Relaxed point defects in Ti2Ge3As (Cmcm)

Each is one defect in a periodic cell, named by the atoms that it adds and removes. Nearby atoms may have rearranged, and its site needn't be the most stable one. Unless it was free, the lattice is the bulk crystal's, which may come from another functional.

One interstitial H atom (As4Ge12HTi8), relaxed in r2SCAN with the lattice free:
25
Lattice="-5.4003 -15.1337 -0.0747 -9.004 -15.1142 3.5573 7.1968 30.2504 -3.4828" pbc="T T T"
Ti 1.784 16.595 -2.652
Ge 3.598 18.708 -2.661
Ti -0.016 9.367 -2.629
As -3.63 -6.71 -0.86
Ti -3.615 -1.596 -0.897
Ge -1.814 0.817 -0.907
Ge -3.612 3.561 -0.931
Ge -0.011 3.584 -0.905
Ti -1.802 5.639 -0.927
As -1.806 8.424 -0.787
Ge -0.016 11.431 -0.807
Ge -0.018 15.952 -0.834
H -3.614 6.113 -0.447
Ge -7.214 -16.086 0.841
Ge -7.226 -11.541 0.825
As -5.409 -8.487 0.75
Ti -5.417 -5.775 0.934
Ge -7.219 -3.707 0.929
Ge -3.617 -3.708 0.928
Ge -5.418 -0.947 0.916
Ti -3.616 1.478 0.908
As -9.014 -8.379 1.027
Ti -7.223 -9.476 2.63
Ge -10.816 -18.821 2.669
Ti -9.016 -16.713 2.66
